Relaxed crystal structures

Sr2CdI6 (P-31m), relaxed in r2SCAN+rVV10:
{"group": "P-31m", "cell": {"a": 7.921, "c": 7.032}, "sites": [["Sr", "2c", "1/3", "2/3", 0], ["Cd", "1a", 0, 0, 0], ["I", "6k", 0.3097, 0, 0.2536]]}

SrYb2I6 (P-62m), relaxed in r2SCAN+rVV10:
{"group": "P-62m", "cell": {"a": 8.527, "c": 5.043}, "sites": [["Yb", "2c", "1/3", "2/3", 0], ["Sr", "1b", 0, 0, 0.5], ["I", "3f", 0.2644, 0, 0], ["I", "3g", 0.5937, 0, 0.5]]}

Ba2PbI6 (P-62m), relaxed in r2SCAN+rVV10:
{"group": "P-62m", "cell": {"a": 9.129, "c": 4.875}, "sites": [["Ba", "2c", "1/3", "2/3", 0], ["Pb", "1b", 0, 0, 0.5], ["I", "3f", 0.248, 0, 0], ["I", "3g", 0.591, 0, 0.5]]}

Ba2YbI6 (P-62m), relaxed in r2SCAN+rVV10:
{"group": "P-62m", "cell": {"a": 9.134, "c": 4.753}, "sites": [["Ba", "2c", "1/3", "2/3", 0], ["Yb", "1b", 0, 0, 0.5], ["I", "3f", 0.2434, 0, 0], ["I", "3g", 0.5922, 0, 0.5]]}

Yb2MgI6 (P-31m), relaxed in r2SCAN+rVV10:
{"group": "P-31m", "cell": {"a": 7.513, "c": 6.959}, "sites": [["Yb", "2c", "1/3", "2/3", 0], ["Mg", "1a", 0, 0, 0], ["I", "6k", 0.3177, 0, 0.25]]}

SrPb2I6 (P-31m), relaxed in r2SCAN+rVV10:
{"group": "P-31m", "cell": {"a": 8.019, "c": 7.01}, "sites": [["Pb", "2c", "1/3", "2/3", 0], ["Sr", "1a", 0, 0, 0], ["I", "6k", 0.3367, 0, 0.2638]]}

BaPb2I6 (R-3), relaxed in r2SCAN+rVV10:
{"group": "R-3", "cell": {"a": 8.208, "c": 20.925}, "sites": [["Ba", "3a", 0, 0, 0], ["Pb", "6c", 0, 0, 0.3348], ["I", "18f", 0.3547, 0.005, 0.0885]]}
